Relaxed point defects in AlGa2N3 (Cmc21)

Each is one defect in a periodic cell, named by the atoms that it adds and removes. Nearby atoms may have rearranged, and its site needn't be the most stable one. Unless it was free, the lattice is the bulk crystal's, which may come from another functional.

One interstitial N atom (Al12Ga24N37, charge -1), loosely relaxed in r2SCAN:
73
Lattice="9.4686 0 0 0 0 10.2459 4.7343 -8.1965 5.123" pbc="T T T"
N 4.715 -0.899 1.899
N 7.942 -0.974 1.976
N 1.53 -0.941 1.977
Al 9.471 -1.867 2.589
Ga 3.156 -1.834 2.566
Ga 6.298 -1.82 2.576
N 11.137 -4.018 4.292
N 4.755 -4.604 4.447
N 6.28 -7.251 4.549
N 7.93 -4.516 4.503
N 6.266 -1.786 4.534
N 9.42 -1.829 4.481
N 3.239 -1.681 4.508
Al 4.724 -6.363 5.139
Ga 7.95 -6.367 5.13
Ga 6.32 -3.649 5.123
Ga 3.284 -3.524 5.108
Ga 1.555 -0.919 5.122
Al 9.455 -3.615 5.178
Al 4.755 -0.862 5.156
Ga 7.887 -0.904 5.164
Ga 11.022 -6.733 5.28
N 10.713 -4.966 5.354
N 4.723 -6.339 7.029
N 4.737 -0.863 7.033
N 7.943 -6.405 7.094
N 6.254 -3.674 7.08
N 3.224 -3.637 7.051
N 9.364 -3.503 7.088
N 1.525 -0.919 7.087
N 7.9 -0.907 7.113
N 11.012 -6.614 7.24
Ga 10.999 -4.616 7.398
Ga 6.304 -7.278 7.692
Al 4.719 -4.57 7.68
Ga 7.885 -4.544 7.701
Ga 3.151 -1.812 7.684
Ga 6.294 -1.827 7.702
Al 9.446 -1.792 7.717
Al 9.434 -7.358 7.754
Ga 12.669 -7.337 7.762
N 10.999 -4.543 9.54
N 6.264 -7.253 9.65
N 9.454 -7.318 9.633
N 4.737 -4.616 9.567
N 9.483 -1.863 9.594
N 3.167 -1.825 9.632
N 12.675 -7.258 9.704
N 7.914 -4.543 9.654
N 6.269 -1.822 9.661
Ga 11.033 -6.35 10.215
Ga 3.136 -3.679 10.177
Al 9.482 -3.647 10.184
Al 4.738 -6.362 10.271
Ga 7.887 -6.384 10.274
Ga 6.295 -3.67 10.26
Al 4.696 -0.975 10.259
Ga 7.921 -0.97 10.272
Ga 1.568 -0.914 10.265
N 3.223 -3.66 12.13
N 9.455 -3.594 12.077
N 7.927 -6.4 12.226
N 10.993 -6.38 12.216
N 4.733 -6.324 12.162
N 6.271 -3.671 12.211
Ga 11.051 -4.512 12.721
Ga 6.303 -7.272 12.84
Al 9.468 -7.304 12.824
Ga 12.615 -7.262 12.823
Al 4.728 -4.56 12.802
Ga 7.912 -4.539 12.802
N 9.421 -7.452 14.694
N 12.69 -7.319 14.776

One interstitial N atom (Al12Ga24N37, charge -3), loosely relaxed in r2SCAN:
73
Lattice="9.4686 0 0 0 0 10.2459 4.7343 -8.1965 5.123" pbc="T T T"
N 9.462 0 1.172
N 4.735 -0.891 1.906
N 1.8 -1.122 2.113
N 7.668 -1.131 2.119
Al 9.469 -1.649 2.42
Ga 3.298 -1.933 2.669
Ga 6.167 -1.938 2.672
N 9.472 -1.844 4.403
N 4.737 -4.687 4.499
N 7.94 -4.504 4.517
N 11.005 -4.503 4.516
N 3.249 -1.843 4.615
N 6.223 -1.846 4.616
Ga 7.905 -6.369 5.108
Ga 11.038 -6.37 5.105
Al 9.472 -3.591 5.092
Ga 1.579 -0.927 5.066
Ga 7.895 -0.927 5.061
Ga 3.202 -3.702 5.176
Ga 6.274 -3.704 5.179
Al 4.737 -0.903 5.194
Al 4.734 -6.55 5.301
N 9.471 -3.603 6.984
N 1.53 -0.916 7.041
N 7.94 -0.916 7.035
N 7.923 -6.409 7.067
N 11.019 -6.409 7.065
N 3.172 -3.586 7.125
N 6.304 -3.586 7.128
N 4.737 -0.83 7.069
N 4.743 -6.001 7.154
Ga 12.749 -7.351 7.571
Ga 6.194 -7.346 7.576
Al 9.471 -7.328 7.665
Ga 7.891 -4.557 7.679
Ga 11.051 -4.558 7.677
Ga 3.128 -1.754 7.727
Ga 6.346 -1.755 7.728
Al 9.469 -1.831 7.657
Al 4.737 -4.372 7.792
N 9.469 -1.938 9.498
N 9.472 -7.359 9.566
N 6.271 -7.268 9.602
N 12.674 -7.268 9.599
N 7.926 -4.538 9.64
N 11.019 -4.537 9.637
N 4.737 -4.532 9.654
N 3.177 -1.771 9.671
N 6.295 -1.771 9.672
Al 4.737 -6.351 10.186
Ga 7.889 -6.394 10.208
Ga 11.055 -6.394 10.206
Al 9.472 -3.632 10.221
Ga 3.156 -3.61 10.294
Ga 6.319 -3.611 10.295
Al 4.735 -0.901 10.269
Ga 1.481 -0.863 10.377
Ga 7.986 -0.863 10.378
N 4.735 -6.369 12.084
N 9.47 -3.552 12.11
N 7.95 -6.379 12.165
N 10.989 -6.377 12.164
N 3.239 -3.757 12.239
N 6.233 -3.759 12.24
Ga 6.311 -7.268 12.779
Al 9.47 -7.266 12.813
Ga 12.627 -7.269 12.773
Ga 7.918 -4.515 12.799
Ga 11.022 -4.514 12.798
Al 4.736 -4.679 12.854
N 9.47 -7.327 14.7
N 6.341 -7.218 14.681
N 12.598 -7.218 14.673

One interstitial N atom (Al12Ga24N37, charge +2, atomic moments summing to 0.7 μB), loosely relaxed in r2SCAN:
73
Lattice="9.4686 0 0 0 0 10.2459 4.7343 -8.1965 5.123" pbc="T T T"
N 4.735 -0.861 1.889
N 1.565 -0.998 1.952
N 7.908 -0.986 1.953
Ga 3.207 -1.875 2.554
Ga 6.263 -1.872 2.555
Al 9.469 -1.863 2.574
N 4.736 -4.519 4.346
N 7.926 -4.529 4.523
N 11.013 -4.529 4.523
N 9.47 -1.873 4.459
N 3.198 -1.784 4.505
N 6.274 -1.785 4.504
Al 4.74 -6.299 4.761
Ga 7.901 -6.378 5.106
Ga 11.038 -6.378 5.107
Ga 3.165 -3.63 5.091
Ga 6.305 -3.63 5.09
Al 9.469 -3.64 5.127
Al 4.735 -0.889 5.118
Ga 1.566 -0.962 5.157
Ga 7.904 -0.962 5.157
N 4.738 -5.889 6.685
N 9.467 -3.604 7.016
N 4.734 -0.848 7.009
N 7.923 -6.401 7.078
N 11.012 -6.399 7.081
N 3.162 -3.612 7.055
N 6.3 -3.618 7.055
N 1.523 -0.932 7.089
N 7.942 -0.932 7.087
N 4.74 -6.858 7.409
Al 9.467 -7.292 7.673
Ga 7.901 -4.535 7.693
Ga 11.033 -4.533 7.693
Al 4.729 -4.255 7.738
Ga 3.153 -1.759 7.687
Ga 6.313 -1.759 7.687
Al 9.466 -1.844 7.7
Ga 6.617 -7.518 7.847
Ga 12.32 -7.506 7.856
N 4.734 -4.597 9.55
N 9.469 -7.325 9.561
N 7.935 -4.527 9.637
N 11.004 -4.528 9.637
N 9.469 -1.86 9.588
N 3.199 -1.786 9.632
N 6.275 -1.785 9.632
N 6.306 -7.281 9.694
N 12.633 -7.279 9.703
Al 4.735 -6.362 10.227
Ga 3.146 -3.635 10.231
Ga 6.325 -3.635 10.231
Al 9.469 -3.624 10.247
Ga 1.569 -0.916 10.232
Al 4.736 -0.894 10.241
Ga 7.904 -0.911 10.234
Ga 7.936 -6.355 10.275
Ga 11.001 -6.355 10.28
N 4.734 -6.326 12.128
N 9.468 -3.602 12.137
N 7.938 -6.389 12.21
N 10.997 -6.391 12.214
N 3.184 -3.681 12.164
N 6.284 -3.679 12.164
Al 4.735 -4.541 12.724
Ga 6.321 -7.28 12.765
Al 9.467 -7.292 12.818
Ga 12.617 -7.279 12.767
Ga 7.905 -4.545 12.812
Ga 11.031 -4.546 12.813
N 6.28 -7.259 14.741
N 9.47 -7.328 14.705
N 12.663 -7.254 14.745

One interstitial N atom (Al12Ga24N37, charge -2, atomic moments summing to 0.8 μB), loosely relaxed in r2SCAN:
73
Lattice="9.4686 0 0 0 0 10.2459 4.7343 -8.1965 5.123" pbc="T T T"
N 9.456 -0.121 1.19
N 4.735 -0.872 1.897
N 1.8 -1.035 2.078
N 7.671 -1.041 2.079
Al 9.471 -1.645 2.42
Ga 3.292 -1.9 2.646
Ga 6.175 -1.902 2.646
N 9.472 -1.836 4.39
N 4.737 -4.695 4.504
N 7.939 -4.511 4.515
N 11.007 -4.509 4.514
N 3.24 -1.838 4.591
N 6.234 -1.839 4.589
Ga 7.907 -6.371 5.118
Ga 11.034 -6.37 5.114
Al 9.472 -3.592 5.081
Ga 1.578 -0.926 5.078
Ga 7.896 -0.925 5.074
Ga 3.199 -3.699 5.164
Ga 6.278 -3.701 5.164
Al 4.737 -0.902 5.18
Al 4.732 -6.561 5.293
N 9.472 -3.596 6.972
N 1.535 -0.917 7.046
N 7.934 -0.917 7.042
N 7.933 -6.388 7.075
N 11.011 -6.389 7.074
N 3.182 -3.607 7.116
N 6.294 -3.607 7.116
N 4.735 -0.832 7.056
N 4.744 -6.081 7.151
Ga 6.253 -7.305 7.643
Ga 12.696 -7.306 7.637
Al 9.469 -1.832 7.642
Al 9.472 -7.312 7.674
Ga 7.901 -4.54 7.68
Ga 11.043 -4.541 7.678
Ga 3.139 -1.77 7.711
Ga 6.331 -1.77 7.708
Al 4.739 -4.415 7.774
N 9.469 -1.946 9.482
N 9.471 -7.354 9.573
N 6.275 -7.262 9.632
N 12.67 -7.261 9.629
N 4.738 -4.555 9.642
N 7.927 -4.539 9.642
N 11.017 -4.538 9.64
N 3.191 -1.791 9.657
N 6.28 -1.792 9.655
Al 4.738 -6.355 10.221
Ga 7.897 -6.389 10.23
Ga 11.045 -6.389 10.226
Al 9.471 -3.637 10.222
Ga 3.162 -3.629 10.286
Ga 6.314 -3.629 10.287
Ga 1.518 -0.915 10.315
Al 4.735 -0.9 10.26
Ga 7.95 -0.912 10.307
N 4.735 -6.359 12.114
N 9.47 -3.532 12.111
N 7.944 -6.376 12.187
N 10.992 -6.373 12.183
N 3.232 -3.725 12.238
N 6.24 -3.727 12.238
Ga 6.31 -7.272 12.8
Al 9.469 -7.269 12.818
Ga 12.626 -7.27 12.793
Ga 7.919 -4.509 12.801
Ga 11.021 -4.508 12.8
Al 4.736 -4.654 12.859
N 6.33 -7.25 14.722
N 9.47 -7.329 14.704
N 12.607 -7.248 14.712

One interstitial Ga atom (Al12Ga25N36, charge +3), loosely relaxed in r2SCAN:
73
Lattice="9.4686 0 0 0 0 10.2459 4.7343 -8.1965 5.123" pbc="T T T"
N 1.53 -0.909 1.927
N 4.768 -0.834 1.861
N 7.944 -0.961 1.967
Ga 3.178 -1.749 2.492
Ga 6.306 -1.828 2.565
Al 9.49 -1.844 2.574
N 3.209 -1.648 4.447
N 4.728 -4.613 4.485
N 7.96 -4.54 4.523
N 9.492 -1.874 4.46
N 6.287 -1.798 4.516
N 12.678 -7.198 4.568
N 11.078 -4.559 4.576
Ga 10.855 -6.522 4.882
Ga 3.227 -3.411 4.926
Al 4.911 -6.445 4.992
Ga 7.899 -6.375 5.121
Ga 6.347 -3.632 5.139
Al 9.485 -3.624 5.145
Ga 1.548 -0.869 5.109
Al 4.78 -0.85 5.097
Ga 7.918 -0.939 5.153
Ga 12.528 -5.456 6.091
N 11.069 -6.355 7.037
N 4.677 -6.278 6.957
N 3.206 -3.734 7.037
N 9.459 -3.569 7.028
N 4.737 -0.89 6.98
N 7.942 -6.381 7.067
N 6.303 -3.642 7.083
N 1.552 -0.95 7.055
N 7.939 -0.913 7.101
Ga 6.336 -7.285 7.679
Al 9.484 -7.283 7.666
Ga 7.906 -4.529 7.7
Ga 3.173 -1.799 7.668
Ga 6.321 -1.794 7.69
Al 9.469 -1.806 7.697
Ga 12.653 -7.411 7.809
Al 4.834 -4.506 7.771
Ga 10.927 -4.454 7.828
N 9.51 -7.294 9.549
N 6.269 -7.228 9.61
N 4.758 -4.59 9.614
N 7.95 -4.509 9.642
N 9.476 -1.86 9.584
N 3.207 -1.848 9.615
N 6.296 -1.78 9.642
N 12.681 -7.262 9.697
N 11.016 -4.519 9.714
Ga 7.915 -6.356 10.208
Ga 1.593 -0.958 10.223
Al 4.731 -0.953 10.228
Ga 11.047 -6.376 10.282
Al 4.755 -6.348 10.27
Ga 3.191 -3.657 10.278
Ga 6.339 -3.633 10.269
Al 9.462 -3.613 10.288
Ga 7.918 -0.924 10.268
N 7.936 -6.387 12.152
N 11.007 -6.403 12.249
N 4.754 -6.325 12.161
N 6.288 -3.666 12.221
N 3.213 -3.64 12.242
N 9.487 -3.598 12.173
Ga 6.346 -7.293 12.749
Al 9.432 -7.323 12.73
Ga 12.657 -7.268 12.786
Al 4.756 -4.562 12.793
Ga 7.913 -4.555 12.809
Ga 11.054 -4.539 12.792
N 9.361 -7.416 14.62
N 6.363 -7.324 14.7

One interstitial Ga atom (Al12Ga25N36, charge +1), loosely relaxed in r2SCAN:
73
Lattice="9.4686 0 0 0 0 10.2459 4.7343 -8.1965 5.123" pbc="T T T"
N 1.52 -0.91 1.945
N 7.945 -0.918 1.941
N 4.785 -0.83 1.877
Ga 3.183 -1.768 2.455
Ga 6.323 -1.807 2.567
Al 9.471 -1.822 2.57
N 4.906 -4.633 4.223
N 10.876 -4.553 4.273
N 3.214 -1.81 4.432
N 7.935 -4.532 4.539
Ga 3.185 -3.714 4.504
N 9.478 -1.865 4.453
N 6.29 -1.793 4.516
Ga 11 -6.373 4.964
Al 4.78 -6.336 5.017
Ga 7.904 -6.384 5.104
Ga 6.304 -3.649 5.095
Al 9.479 -3.635 5.078
Ga 1.602 -0.955 5.103
Al 4.732 -0.929 5.099
Ga 7.915 -0.931 5.126
Ga 3.103 -4.959 6.392
N 4.723 -6.233 7.015
N 9.477 -3.58 6.995
N 4.717 -0.89 6.994
N 7.946 -6.391 7.06
N 11.052 -6.307 7.078
N 6.273 -3.648 7.074
N 1.568 -0.959 7.061
N 7.939 -0.938 7.067
Ga 7.901 -4.536 7.643
Ga 6.337 -7.281 7.682
Al 9.486 -7.282 7.67
Ga 12.657 -7.333 7.723
Ga 6.311 -1.793 7.667
Al 9.477 -1.814 7.665
N 3.195 -3.716 7.82
Ga 3.173 -1.796 7.751
Al 4.909 -4.528 7.952
Ga 10.829 -4.485 7.98
N 9.477 -7.355 9.553
N 6.307 -7.293 9.624
N 12.69 -7.266 9.639
N 7.959 -4.534 9.593
N 9.48 -1.867 9.552
N 6.291 -1.781 9.618
N 3.21 -1.745 9.717
N 4.866 -4.647 9.774
N 10.941 -4.572 9.855
Ga 3.198 -3.65 10.143
Ga 7.92 -6.375 10.228
Ga 1.565 -0.91 10.245
Al 4.763 -0.888 10.247
Ga 7.916 -0.903 10.23
Ga 11.039 -6.46 10.266
Al 4.782 -6.43 10.274
Ga 6.405 -3.605 10.273
Al 9.415 -3.596 10.286
N 4.756 -6.395 12.126
N 9.406 -3.548 12.127
N 11.011 -6.463 12.188
N 7.941 -6.387 12.184
N 3.209 -3.664 12.188
N 6.341 -3.621 12.176
Al 4.815 -4.587 12.622
Ga 10.974 -4.567 12.599
Ga 6.333 -7.301 12.795
Al 9.456 -7.32 12.781
Ga 12.65 -7.291 12.794
Ga 7.904 -4.545 12.839
N 6.293 -7.276 14.749
N 9.455 -7.348 14.671
N 12.68 -7.259 14.748

One interstitial Ga atom (Al12Ga25N36, charge +2, atomic moments summing to 0.8 μB), loosely relaxed in r2SCAN:
73
Lattice="9.4686 0 0 0 0 10.2459 4.7343 -8.1965 5.123" pbc="T T T"
N 1.512 -0.896 1.93
N 4.791 -0.816 1.863
N 7.944 -0.934 1.951
Ga 3.18 -1.681 2.454
Ga 6.32 -1.812 2.567
Al 9.476 -1.825 2.577
N 4.861 -4.625 4.326
Ga 3.206 -3.602 4.347
N 10.951 -4.55 4.415
N 3.212 -1.738 4.433
N 7.947 -4.533 4.54
N 9.488 -1.87 4.459
N 6.287 -1.797 4.515
Ga 10.979 -6.465 4.952
Al 4.798 -6.395 5.024
Ga 7.902 -6.38 5.119
Ga 6.327 -3.637 5.13
Al 9.474 -3.624 5.126
Ga 1.583 -0.924 5.116
Al 4.75 -0.902 5.106
Ga 7.916 -0.934 5.127
Ga 3.063 -5.076 6.228
N 4.703 -6.246 7.001
N 9.47 -3.583 7.025
N 4.726 -0.887 6.995
N 7.945 -6.387 7.069
N 11.065 -6.312 7.067
N 6.278 -3.653 7.089
N 1.56 -0.953 7.068
N 7.938 -0.942 7.067
N 3.186 -3.711 7.488
Ga 6.326 -7.265 7.681
Al 9.494 -7.266 7.671
Ga 12.658 -7.347 7.738
Ga 7.9 -4.536 7.676
Ga 3.173 -1.807 7.707
Ga 6.314 -1.798 7.676
Al 9.472 -1.816 7.679
Al 4.852 -4.514 7.888
Ga 10.884 -4.462 7.946
N 6.294 -7.267 9.623
N 9.494 -7.332 9.556
N 7.957 -4.531 9.622
N 9.481 -1.877 9.566
N 6.289 -1.793 9.627
N 12.687 -7.267 9.653
N 4.795 -4.614 9.726
N 3.209 -1.801 9.688
N 10.991 -4.543 9.83
Ga 7.92 -6.374 10.227
Ga 1.569 -0.925 10.227
Al 4.755 -0.912 10.232
Ga 7.916 -0.932 10.241
Al 4.768 -6.403 10.267
Ga 11.049 -6.433 10.274
Ga 3.195 -3.644 10.268
Ga 6.377 -3.623 10.266
Al 9.434 -3.607 10.293
N 4.758 -6.377 12.133
N 7.941 -6.388 12.181
N 11.012 -6.447 12.212
N 6.327 -3.638 12.189
N 9.435 -3.567 12.153
N 3.213 -3.648 12.313
Al 4.834 -4.605 12.682
Ga 10.964 -4.585 12.675
Ga 6.341 -7.303 12.785
Al 9.448 -7.325 12.77
Ga 12.657 -7.304 12.783
Ga 7.907 -4.551 12.837
N 9.429 -7.367 14.659
N 6.31 -7.286 14.738
N 12.684 -7.289 14.74

One interstitial Al atom (Al13Ga24N36, charge +3), loosely relaxed in r2SCAN:
73
Lattice="9.4686 0 0 0 0 10.2459 4.7343 -8.1965 5.123" pbc="T T T"
N 1.515 -0.907 1.927
N 4.758 -0.836 1.859
N 7.931 -0.966 1.971
Ga 3.166 -1.745 2.496
Ga 6.294 -1.833 2.568
Al 9.478 -1.849 2.575
N 4.698 -4.627 4.506
N 7.948 -4.545 4.523
N 9.482 -1.883 4.462
N 6.276 -1.807 4.519
N 3.197 -1.657 4.451
N 12.663 -7.175 4.596
N 11.083 -4.577 4.602
Ga 10.842 -6.523 4.889
Ga 3.203 -3.421 4.933
Al 4.901 -6.452 4.977
Ga 7.89 -6.38 5.122
Ga 6.33 -3.642 5.143
Al 9.478 -3.634 5.148
Ga 1.536 -0.873 5.107
Al 4.769 -0.856 5.095
Ga 7.907 -0.946 5.156
Al 12.525 -5.47 6.117
N 4.628 -6.264 6.939
N 11.084 -6.343 7.004
N 3.188 -3.781 7.009
N 9.444 -3.573 7.031
N 4.724 -0.901 6.979
N 7.929 -6.384 7.068
N 6.288 -3.648 7.088
N 1.542 -0.963 7.054
N 7.928 -0.915 7.107
Ga 6.307 -7.276 7.67
Al 9.486 -7.28 7.657
Ga 7.893 -4.532 7.704
Ga 3.163 -1.829 7.657
Ga 6.309 -1.798 7.693
Al 9.457 -1.813 7.699
Ga 12.64 -7.413 7.806
Al 4.819 -4.511 7.773
Ga 10.914 -4.466 7.817
N 9.504 -7.299 9.543
N 6.253 -7.23 9.608
N 4.743 -4.594 9.617
N 7.937 -4.512 9.646
N 3.197 -1.859 9.609
N 9.462 -1.861 9.587
N 6.287 -1.783 9.644
N 12.67 -7.269 9.696
N 11.003 -4.525 9.705
Ga 7.905 -6.363 10.202
Ga 1.584 -0.965 10.223
Al 4.719 -0.957 10.225
Al 4.741 -6.352 10.277
Ga 11.037 -6.379 10.283
Ga 3.174 -3.664 10.285
Ga 6.326 -3.637 10.274
Al 9.452 -3.616 10.29
Ga 7.905 -0.92 10.272
N 7.925 -6.395 12.148
N 4.744 -6.332 12.172
N 6.273 -3.673 12.228
N 3.2 -3.643 12.249
N 9.479 -3.605 12.176
N 10.996 -6.409 12.251
Ga 6.341 -7.305 12.748
Al 9.419 -7.332 12.731
Ga 12.643 -7.272 12.799
Al 4.741 -4.566 12.809
Ga 7.902 -4.562 12.808
Ga 11.042 -4.547 12.807
N 9.351 -7.42 14.62
N 6.355 -7.332 14.701

One interstitial Al atom (Al13Ga24N36, charge +2, atomic moments summing to 0.7 μB), loosely relaxed in r2SCAN:
73
Lattice="9.4686 0 0 0 0 10.2459 4.7343 -8.1965 5.123" pbc="T T T"
N 1.514 -0.909 1.928
N 4.758 -0.834 1.857
N 7.932 -0.967 1.97
Ga 3.167 -1.749 2.496
Ga 6.294 -1.832 2.568
Al 9.479 -1.848 2.575
N 3.203 -1.649 4.448
N 4.712 -4.625 4.494
N 7.954 -4.545 4.524
N 9.485 -1.884 4.46
N 6.277 -1.805 4.519
N 12.666 -7.177 4.593
N 11.079 -4.571 4.599
Ga 10.833 -6.521 4.884
Ga 3.208 -3.421 4.932
Al 4.901 -6.445 4.978
Ga 7.892 -6.381 5.123
Ga 6.332 -3.644 5.141
Al 9.482 -3.634 5.146
Ga 1.54 -0.874 5.108
Al 4.771 -0.854 5.094
Ga 7.91 -0.947 5.158
Al 12.509 -5.468 6.123
N 4.624 -6.259 6.933
N 11.077 -6.343 7.012
N 3.185 -3.781 7.015
N 9.439 -3.568 7.028
N 4.721 -0.899 6.976
N 7.931 -6.386 7.07
N 6.285 -3.648 7.088
N 1.54 -0.961 7.056
N 7.927 -0.918 7.109
Ga 6.302 -7.273 7.667
Al 9.49 -7.278 7.658
Ga 7.892 -4.534 7.702
Ga 3.162 -1.834 7.658
Ga 6.306 -1.798 7.693
Al 9.457 -1.811 7.7
Ga 12.639 -7.411 7.81
Al 4.816 -4.513 7.771
Ga 10.909 -4.465 7.824
N 9.508 -7.298 9.543
N 6.254 -7.231 9.608
N 4.747 -4.598 9.614
N 7.94 -4.513 9.645
N 3.198 -1.863 9.612
N 9.465 -1.864 9.585
N 6.287 -1.785 9.645
N 12.674 -7.27 9.703
N 11 -4.525 9.716
Ga 7.906 -6.366 10.201
Ga 1.586 -0.966 10.224
Al 4.718 -0.96 10.225
Al 4.743 -6.352 10.275
Ga 11.041 -6.379 10.288
Ga 3.175 -3.669 10.285
Ga 6.328 -3.637 10.273
Al 9.451 -3.615 10.29
Ga 7.908 -0.915 10.269
N 7.925 -6.394 12.147
N 4.743 -6.328 12.166
N 6.274 -3.672 12.224
N 3.201 -3.648 12.248
N 9.473 -3.601 12.173
N 10.993 -6.409 12.256
Ga 6.338 -7.303 12.75
Al 9.418 -7.333 12.73
Ga 12.644 -7.272 12.804
Al 4.745 -4.566 12.807
Ga 7.902 -4.561 12.811
Ga 11.039 -4.545 12.812
N 9.343 -7.433 14.612
N 6.355 -7.333 14.702

N in place of one Ga atom (Al12Ga23N37, charge +2), loosely relaxed in r2SCAN:
72
Lattice="9.4686 0 0 0 0 10.2459 4.7343 -8.1965 5.123" pbc="T T T"
N 4.725 -0.885 1.895
N 1.533 -0.954 1.961
N 7.928 -0.934 1.965
Al 9.45 -1.855 2.567
Ga 3.162 -1.836 2.583
Ga 6.31 -1.826 2.565
N 4.729 -4.595 4.438
N 11.023 -4.529 4.502
N 6.286 -1.853 4.527
N 9.438 -1.946 4.462
N 3.193 -1.8 4.531
N 9.151 -7.158 4.564
N 6.596 -7.076 4.628
N 7.936 -4.908 4.629
N 7.894 -6.386 5.112
Ga 11.052 -6.325 5.144
Ga 6.269 -3.702 5.148
Ga 3.169 -3.641 5.131
Ga 1.557 -0.927 5.11
Al 4.735 -0.898 5.113
Ga 7.9 -0.935 5.133
Al 4.764 -6.301 5.15
Al 9.499 -3.705 5.156
N 7.927 -6.4 6.683
N 4.729 -6.314 7.015
N 9.482 -3.589 7.021
N 4.724 -0.825 7.029
N 11.017 -6.393 7.069
N 3.193 -3.665 7.084
N 6.256 -3.655 7.081
N 1.539 -0.904 7.092
N 7.929 -0.935 7.085
Ga 6.274 -7.298 7.603
Al 9.491 -7.314 7.59
Ga 7.894 -4.512 7.603
Ga 12.637 -7.288 7.697
Al 4.725 -4.557 7.706
Ga 11.046 -4.545 7.706
Ga 3.164 -1.815 7.67
Ga 6.295 -1.788 7.683
Al 9.471 -1.814 7.688
N 9.453 -7.333 9.491
N 6.28 -7.266 9.56
N 4.74 -4.599 9.592
N 7.927 -4.522 9.563
N 3.193 -1.814 9.625
N 9.499 -1.818 9.589
N 6.241 -1.721 9.646
N 12.664 -7.271 9.655
N 11.002 -4.538 9.655
Al 4.746 -6.371 10.239
Ga 7.897 -6.378 10.176
Ga 11.022 -6.394 10.244
Ga 6.301 -3.626 10.234
Al 9.467 -3.624 10.236
Ga 3.164 -3.662 10.251
Ga 1.632 -0.927 10.276
Al 4.661 -0.898 10.278
Ga 7.903 -0.899 10.262
N 7.925 -6.394 12.112
N 10.985 -6.416 12.235
N 4.761 -6.342 12.157
N 3.194 -3.674 12.201
N 6.293 -3.679 12.213
N 9.441 -3.62 12.151
Al 9.405 -7.257 12.789
Ga 12.639 -7.284 12.802
Ga 6.36 -7.25 12.782
Al 4.734 -4.566 12.795
Ga 7.894 -4.611 12.783
Ga 11.038 -4.551 12.795
N 12.695 -7.244 14.769

N in place of one Ga atom (Al12Ga23N37, charge -2), loosely relaxed in r2SCAN:
72
Lattice="9.4686 0 0 0 0 10.2459 4.7343 -8.1965 5.123" pbc="T T T"
N 4.744 -0.874 1.911
N 1.528 -0.948 1.961
N 7.929 -0.934 1.952
Ga 3.165 -1.806 2.558
Ga 6.303 -1.828 2.563
Al 9.463 -1.842 2.559
N 4.73 -4.588 4.443
N 9.496 -1.821 4.449
N 12.673 -7.237 4.524
N 11.011 -4.499 4.508
N 7.93 -4.303 4.458
N 3.2 -1.785 4.516
N 6.252 -1.755 4.515
Al 4.775 -6.354 5.113
Ga 11.004 -6.357 5.109
Ga 3.171 -3.641 5.112
Ga 6.332 -3.646 5.1
Al 9.448 -3.61 5.1
Ga 1.575 -0.895 5.123
Al 4.729 -0.881 5.119
Ga 7.898 -0.922 5.113
N 7.937 -7.071 5.304
N 4.738 -6.324 7.008
N 9.478 -3.575 7.002
N 4.72 -0.85 7.002
N 11.004 -6.395 7.075
N 3.197 -3.668 7.069
N 6.257 -3.649 7.071
N 1.538 -0.928 7.073
N 7.922 -0.927 7.078
N 7.934 -6.436 7.159
Ga 7.898 -4.575 7.592
Ga 6.318 -7.285 7.665
Al 9.464 -7.304 7.68
Ga 12.637 -7.276 7.669
Al 4.74 -4.564 7.672
Ga 11.027 -4.542 7.67
Ga 3.163 -1.811 7.678
Ga 6.283 -1.802 7.699
Al 9.466 -1.823 7.687
N 6.268 -7.251 9.641
N 9.478 -7.323 9.58
N 12.669 -7.255 9.63
N 4.73 -4.609 9.562
N 7.924 -4.517 9.595
N 11.002 -4.531 9.627
N 9.452 -1.877 9.571
N 3.189 -1.832 9.622
N 6.239 -1.786 9.653
Al 4.738 -6.364 10.242
Ga 7.899 -6.358 10.217
Ga 11.04 -6.379 10.237
Ga 3.165 -3.656 10.235
Ga 6.304 -3.638 10.228
Al 9.454 -3.63 10.226
Ga 7.885 -0.906 10.233
Ga 1.595 -0.9 10.251
Al 4.65 -0.828 10.268
N 4.735 -6.32 12.129
N 9.473 -3.593 12.109
N 7.932 -6.381 12.173
N 11.014 -6.388 12.187
N 3.196 -3.664 12.194
N 6.261 -3.668 12.176
Ga 6.33 -7.262 12.829
Al 9.457 -7.275 12.802
Ga 12.638 -7.27 12.817
Al 4.739 -4.562 12.8
Ga 11.026 -4.538 12.799
Ga 7.896 -4.544 12.867
N 9.578 -7.372 14.634
N 6.215 -7.324 14.73
